Relaxed structures: amorphous Fe46Ni39B15

A learned potential made each cell by melting and quenching, and DFT then relaxed it at 0 K.

A cell of the glass, with its volume free (B14Fe45Ni38), relaxed in r2SCAN:
97
Lattice="10.0842 0 0 0 10.0842 0 0 0 10.0842" pbc="T T T"
Ni 0.35 5.149 0.244
Fe 7.743 8.03 0.285
Ni 7.776 0.633 0.437
Fe 2.577 0.95 0.379
Fe 5.304 0.869 0.416
Ni 0.149 1.106 0.45
Fe 9.08 3.189 0.382
B 6.107 6.518 0.434
Fe 7.933 5.371 0.468
Ni 6.734 2.975 0.578
Fe 4.07 2.903 0.702
Ni 1.182 9.086 0.953
Fe 2.635 4.793 1.055
Fe 9.833 7.086 1.341
Fe 3.814 9.26 1.334
Ni 2.471 7.159 1.437
Fe 5.531 4.739 1.827
Fe 1.567 2.5 1.915
Fe 4.899 7.242 1.876
Ni 6.392 9.309 1.91
B 3.879 1.243 2.034
Fe 8.882 9.341 2.159
B 0.503 0.459 2.3
Fe 7.278 6.92 2.333
Ni 8.839 1.866 2.406
Ni 0.115 4.285 2.522
Fe 6.015 2.1 2.578
Fe 7.811 4.282 2.709
Ni 2.304 0.424 3.133
B 2.081 4.271 3.125
Ni 3.668 5.619 3.166
Fe 3.727 2.921 3.274
Ni 1.372 6.155 3.318
Fe 0.732 8.51 3.359
Ni 4.733 0.131 3.48
B 5.616 6.101 3.467
Fe 3.302 8.17 3.487
Ni 9.189 6.564 3.629
Fe 7.301 0.323 3.839
B 9.468 3.033 3.921
Ni 6.003 8.172 4.046
Fe 9.946 0.79 4.318
Ni 5.436 4.218 4.42
Fe 7.583 2.744 4.529
Fe 1.36 2.786 4.477
Fe 7.17 6.008 4.719
Fe 8.501 8.478 4.936
Ni 5.529 1.791 4.977
Fe 2.765 4.641 5.141
Fe 0 4.843 5.123
Fe 3.16 1.409 5.232
B 0.252 7.219 5.191
Fe 4.675 6.549 5.301
Fe 2.291 7.041 5.289
Fe 1.589 9.314 5.421
Fe 4.194 9.049 5.635
Ni 9.524 2.638 6.016
B 6.63 7.516 6.029
Ni 6.508 9.627 5.971
B 6.116 3.293 6.19
Ni 7.857 4.285 6.281
Ni 4.183 3.364 6.547
Fe 8.663 6.521 6.471
Ni 9.097 0.165 6.565
Ni 1.201 1.254 6.592
Ni 4.756 0.901 6.942
Fe 7.303 1.764 6.897
B 2.886 0.054 6.961
Fe 1.613 3.642 7.022
Fe 5.772 5.274 6.969
Fe 1.03 6.041 7.001
Fe 0.202 8.265 7.149
Fe 3.41 5.806 7.318
Ni 5.232 7.799 7.489
Ni 2.746 8.126 7.477
Fe 7.748 8.46 7.665
Fe 9.572 4.521 8.102
Fe 3.006 1.891 8.17
Fe 9.685 1.93 8.324
Ni 6.288 0.068 8.472
B 8.204 0.439 8.455
Ni 7.454 3.803 8.528
Ni 5.393 2.554 8.566
Ni 6.976 6.409 8.607
Fe 1.422 9.909 8.573
Ni 3.445 4.102 8.822
B 1.682 5.029 8.814
Ni 3.901 9.761 8.808
Ni 9.295 6.819 8.899
B 7.277 1.851 9.026
Ni 1.486 7.04 9.255
Ni 9.425 9.263 9.315
Ni 1.402 3.058 9.582
Fe 5.508 4.768 9.56
Ni 3.948 6.654 9.564
B 2.753 8.447 9.782
Ni 5.528 8.376 9.858

A cell of the glass, with its volume free (B16Fe47Ni40), relaxed in r2SCAN:
103
Lattice="10.2652 0 0 0 10.2652 0 0 0 10.2652" pbc="T T T"
Ni 3.425 0.769 0.025
Fe 1.162 1.564 0.441
Fe 4.125 5.89 0.438
Fe 9.29 7.759 0.393
Ni 7.518 9.708 0.49
Fe 6.145 3.656 0.603
Ni 7.981 5.693 0.699
Fe 8.993 3.511 0.832
B 2.175 5.059 0.822
Ni 5.429 7.875 0.764
Fe 0.907 9.391 0.786
Ni 9.152 1.023 1.113
Ni 0.221 5.625 1.051
Fe 5.658 1.175 1.214
Ni 2.129 7.065 1.172
B 2.318 0.36 1.816
Ni 1.389 3.562 1.81
B 7.429 2.194 1.868
Fe 3.976 9.482 1.88
B 6.03 9.52 1.884
B 0.444 7.559 2.025
Fe 7.451 7.855 2.027
Ni 3.383 2.029 2.095
Fe 5.902 5.824 2.161
Fe 3.62 4.531 2.391
Fe 9.439 9.211 2.547
B 10.032 4.424 2.622
Ni 5.489 3.005 2.741
Ni 7.446 0.296 2.797
Fe 0.615 0.841 2.786
Fe 7.662 4.282 2.816
Fe 9.097 6.477 2.882
Fe 3.755 7.207 2.902
Fe 1.921 8.822 2.954
Fe 9.18 2.481 3.146
Ni 1.28 5.901 3.325
Ni 5.096 0.619 3.507
Fe 5.856 8.372 3.677
B 0.268 7.796 3.78
Ni 1.073 3.14 4.048
B 5.279 6.347 4.024
Fe 2.582 0.93 4.069
Fe 6.978 2.143 4.327
Ni 3.529 3.092 4.283
Ni 9.563 4.741 4.494
Fe 5.669 4.4 4.625
Ni 3.481 5.499 4.575
Fe 7.271 6.267 4.605
Fe 8.334 8.497 4.624
Ni 8.876 0.538 4.7
B 0.482 1.434 4.821
Fe 3.809 9.239 4.802
Ni 0.637 9.525 4.813
B 7.75 4.149 5.022
Fe 2.06 7.462 5.212
Ni 6.508 10.111 5.355
Fe 9.855 6.849 5.454
Fe 4.592 1.443 5.713
Ni 9.19 2.737 5.664
Fe 1.577 4.729 5.684
Fe 4.761 7.275 5.749
Ni 1.997 2.328 6.139
B 7.759 1.279 6.229
Fe 2.449 0.031 6.533
Ni 6.881 3.167 6.54
Ni 4.28 3.702 6.45
Ni 0.042 0.781 6.639
Fe 6.958 7.677 6.642
Ni 8.451 5.238 6.667
Ni 3.349 5.856 6.989
Fe 0.477 8.813 7.039
Fe 5.936 5.396 7.059
Fe 4.97 9.479 7.054
Ni 8.216 9.764 7.113
Ni 0.937 6.294 7.298
Ni 0.085 3.925 7.424
Fe 2.759 8.089 7.501
Ni 6.284 1.156 7.713
Fe 9.036 7.533 7.801
Ni 8.672 1.975 7.899
Fe 3.734 1.637 8.01
Ni 2.497 3.819 7.996
B 7.626 6.085 8.235
Ni 1.002 1.935 8.375
Ni 5.49 3.404 8.523
Fe 4.844 7.364 8.483
B 3.568 9.813 8.504
B 4.253 5.017 8.598
Ni 1.652 10.037 8.846
Ni 7.893 4.071 8.861
Fe 9.665 5.642 9.051
Fe 2.324 5.951 9.196
Ni 0.848 7.792 9.21
Fe 9.428 10.047 9.193
Fe 7.257 7.871 9.32
Fe 5.465 9.901 9.468
B 5.232 1.815 9.623
B 9.595 2.096 9.642
Fe 6.121 5.674 9.56
Fe 0.882 3.847 9.725
Ni 7.419 1.819 9.895
Ni 3.255 8.439 9.936
Fe 3.533 3.426 10.246

A cell of the glass, with its volume free (B14Fe45Ni38), relaxed in r2SCAN:
97
Lattice="10.0904 0 0 0 10.0904 0 0 0 10.0904" pbc="T T T"
Ni 4.464 0.522 0.044
Fe 8.002 3.922 0.127
Ni 3.097 8.361 0.159
Fe 1.394 0.075 0.363
Ni 7.047 0.553 0.418
B 8.548 1.911 0.403
B 1.993 3.582 0.366
Ni 0.361 4.749 0.365
Fe 0.504 7.254 0.495
Fe 4.078 4.063 0.654
Fe 4.706 6.513 0.805
Fe 0.447 2.304 0.953
Fe 8.35 8.595 1.015
B 4.719 2.21 1.091
Ni 8.5 6.033 1.074
Ni 5.738 8.694 1.062
Fe 2.792 1.901 1.792
Ni 6.379 4.966 1.996
Fe 9.14 0.713 2.071
Fe 6.989 2.327 2.147
Ni 2.316 6.958 2.07
Fe 2.247 4.349 2.21
Fe 3.123 9.588 2.204
Fe 5.215 0.683 2.262
Fe 0.706 8.777 2.257
B 1.184 0.687 2.445
Fe 8.826 3.807 2.397
B 9.302 7.194 2.428
B 4.193 5.417 2.485
Fe 6.979 7.371 2.546
Fe 4.719 3.388 2.873
Ni 0.334 5.539 2.893
Ni 4.398 7.402 3.034
B 8.871 8.748 3.111
B 5.594 8.912 3.098
Ni 7.283 9.888 3.343
Fe 0.561 2.451 3.389
B 2.831 2.846 3.606
B 3.982 1.498 3.685
Ni 8.145 5.967 3.854
Fe 2.647 5.845 4.076
Ni 2.221 8.487 4.092
Ni 5.889 1.64 4.299
Ni 0.089 7.479 4.262
Fe 8.362 1.798 4.446
Fe 6.916 3.798 4.405
Ni 4.356 9.68 4.427
Fe 0.044 10.055 4.378
Fe 2.205 1.06 4.509
Fe 5.192 5.475 4.478
Ni 9.402 4.134 4.769
Fe 1.751 3.858 4.938
Fe 6.104 7.778 4.87
B 0.593 5.663 5
Fe 8.282 8.476 5.187
Fe 4.218 3.182 5.262
Fe 3.782 7.417 5.469
Fe 6.563 0.036 5.8
Fe 0.337 1.977 5.926
Fe 7.329 5.663 6.056
Ni 1.594 7.021 6.112
Ni 4.286 1.053 6.335
B 5.536 4.406 6.347
Fe 2.163 9.466 6.252
Ni 9.381 6.515 6.403
Ni 6.433 2.386 6.516
Fe 3.308 5.091 6.512
Ni 8.584 0.7 6.756
Fe 8.543 3.388 6.778
Ni 4.832 8.879 6.777
Ni 9.995 8.866 6.776
Ni 2.391 2.464 6.929
Ni 0.661 4.459 6.878
Ni 5.414 6.506 6.961
Fe 7.247 8.15 7.312
Ni 0.946 0.769 7.937
Fe 4.551 2.981 7.877
Ni 3.183 7.283 7.925
Fe 6.688 4.366 8.107
Ni 6.161 0.281 8.224
Fe 3.29 10.075 8.247
Fe 0.947 6.337 8.283
Fe 8.851 5.347 8.477
Ni 7.834 2.036 8.588
Fe 2.386 4.244 8.556
Fe 0.054 2.845 8.712
Ni 1.278 8.61 8.654
Ni 4.562 5.401 8.775
Ni 8.976 7.753 8.846
Fe 5.111 8.204 8.945
Fe 9.253 0.067 9.332
Ni 2.566 2 9.389
Ni 6.836 6.593 9.448
B 7.141 8.863 9.397
Ni 5.948 2.691 9.822
B 6.014 4.793 10.085
Ni 2.518 5.951 10.083

A cell of the glass, with its volume free (B16Fe47Ni40), relaxed in r2SCAN:
103
Lattice="10.2677 0 0 0 10.2677 0 0 0 10.2677" pbc="T T T"
Ni 9.256 2.708 0.117
Fe 9.164 6.881 0.1
Ni 1.626 0.714 0.263
Ni 2.938 4.761 0.308
Fe 3.841 0.235 0.392
B 3.293 6.717 0.409
Ni 1.352 6.919 0.4
Fe 0.278 9.076 0.353
Fe 7.846 0.567 0.463
Fe 6.699 7.33 0.566
Fe 1.178 2.947 1.009
Fe 4.466 8.2 1.071
Ni 5.747 1.58 1.177
Ni 7.118 4.649 1.33
Ni 3.49 2.552 1.526
Ni 9.439 4.706 1.469
Fe 4.944 5.688 1.499
Ni 8.549 8.796 1.524
Ni 9.909 0.957 1.639
Ni 2.273 9.006 1.902
Fe 7.932 2.561 2.145
Ni 1.45 5.055 2.15
Fe 6.209 9.559 2.09
Ni 8.085 6.567 2.441
Fe 0.229 7.187 2.368
Fe 5.499 3.559 2.607
B 3.411 4.437 2.574
Ni 3.101 6.746 2.643
Ni 4.117 0.368 2.7
Fe 1.784 1.127 2.694
B 2.135 3.233 2.993
Fe 8.117 0.352 3.08
B 6.439 5.428 3.083
Ni 5.668 7.41 3.12
B 3.95 8.635 3.136
Ni 0.158 9.321 3.129
B 10.022 5.338 3.239
Fe 0.025 3.154 3.284
Ni 6.082 1.476 3.612
Ni 8.185 4.46 3.734
Fe 7.949 8.48 3.907
Fe 3.88 2.459 4.023
Fe 4.559 5.294 4.175
Fe 10.129 0.912 4.406
Ni 1.659 7.618 4.441
Fe 1.874 4.817 4.504
Ni 9.508 6.85 4.527
Fe 5.463 9.576 4.464
Ni 8.128 2.196 4.598
Fe 2.63 9.947 4.551
Ni 6.989 6.28 4.784
B 9.929 4.965 4.918
Fe 1.757 2.344 4.967
Fe 4.167 7.72 5.088
Fe 6.185 3.75 5.199
B 6.496 8.05 5.377
Fe 7.715 10.222 5.648
Fe 10.177 9.076 5.708
Fe 9.892 3.214 5.766
Fe 5.487 1.173 5.906
B 1.242 0.46 6.033
Fe 3.884 3.692 6.083
Ni 3.007 6.026 6.243
B 4.22 9.559 6.247
Fe 0.642 6.464 6.33
Fe 8.26 5.09 6.367
Fe 3.172 1.18 6.538
Ni 8.247 7.755 6.54
Fe 5.474 6.106 6.595
Fe 2.14 8.69 6.668
Fe 9.582 1.044 6.847
Ni 7.483 2.516 6.838
B 1.174 2.015 6.954
Ni 1.57 4.053 7.065
Ni 6.069 8.953 7.072
B 8.829 9.491 7.476
Ni 4.051 7.838 7.615
Ni 5.151 2.398 7.81
Fe 9.223 3.433 8.033
Fe 6.363 4.381 7.957
Fe 7.16 0.622 8.136
Ni 9.56 6.071 8.11
Fe 1.58 0.183 8.189
Ni 3.831 4.544 8.184
Ni 4.289 10.238 8.221
Fe 0.204 8.261 8.308
Ni 7.118 6.626 8.438
Fe 2.138 6.31 8.459
Ni 0.868 2.419 8.877
B 5.729 8.056 8.873
B 2.105 3.997 8.971
Ni 9.574 0.517 9.175
Fe 3.261 2.204 9.243
Ni 8.082 8.766 9.186
Ni 4.748 6.406 9.369
B 5.341 1.319 9.463
Fe 7.097 2.579 9.521
Fe 2.711 8.625 9.523
Ni 8.22 4.807 9.576
Fe 0.435 4.838 9.737
B 6.315 5.351 9.934
Ni 5.951 9.671 9.931
Fe 5.071 3.659 10.149
